Relaxed crystal structures

Fe3Zn5 (Cmmm), relaxed in r2SCAN:
{"group": "Cmmm", "cell": {"a": 7.299, "b": 7.7, "c": 3.646}, "sites": [["Fe", "2a", 0, 0, 0], ["Fe", "4h", 0.2423, 0, 0.5], ["Zn", "2b", 0.5, 0, 0], ["Zn", "4e", 0.25, 0.25, 0], ["Zn", "4j", 0, 0.2472, 0.5]]}

Fe3Zn5 (P4/mmm), relaxed in r2SCAN:
{"group": "P4/mmm", "cell": {"a": 2.932, "c": 12.297}, "sites": [["Fe", "1a", 0, 0, 0], ["Fe", "2h", 0.5, 0.5, 0.109], ["Zn", "2g", 0, 0, 0.2291], ["Zn", "2h", 0.5, 0.5, 0.3631], ["Zn", "1b", 0, 0, 0.5]]}
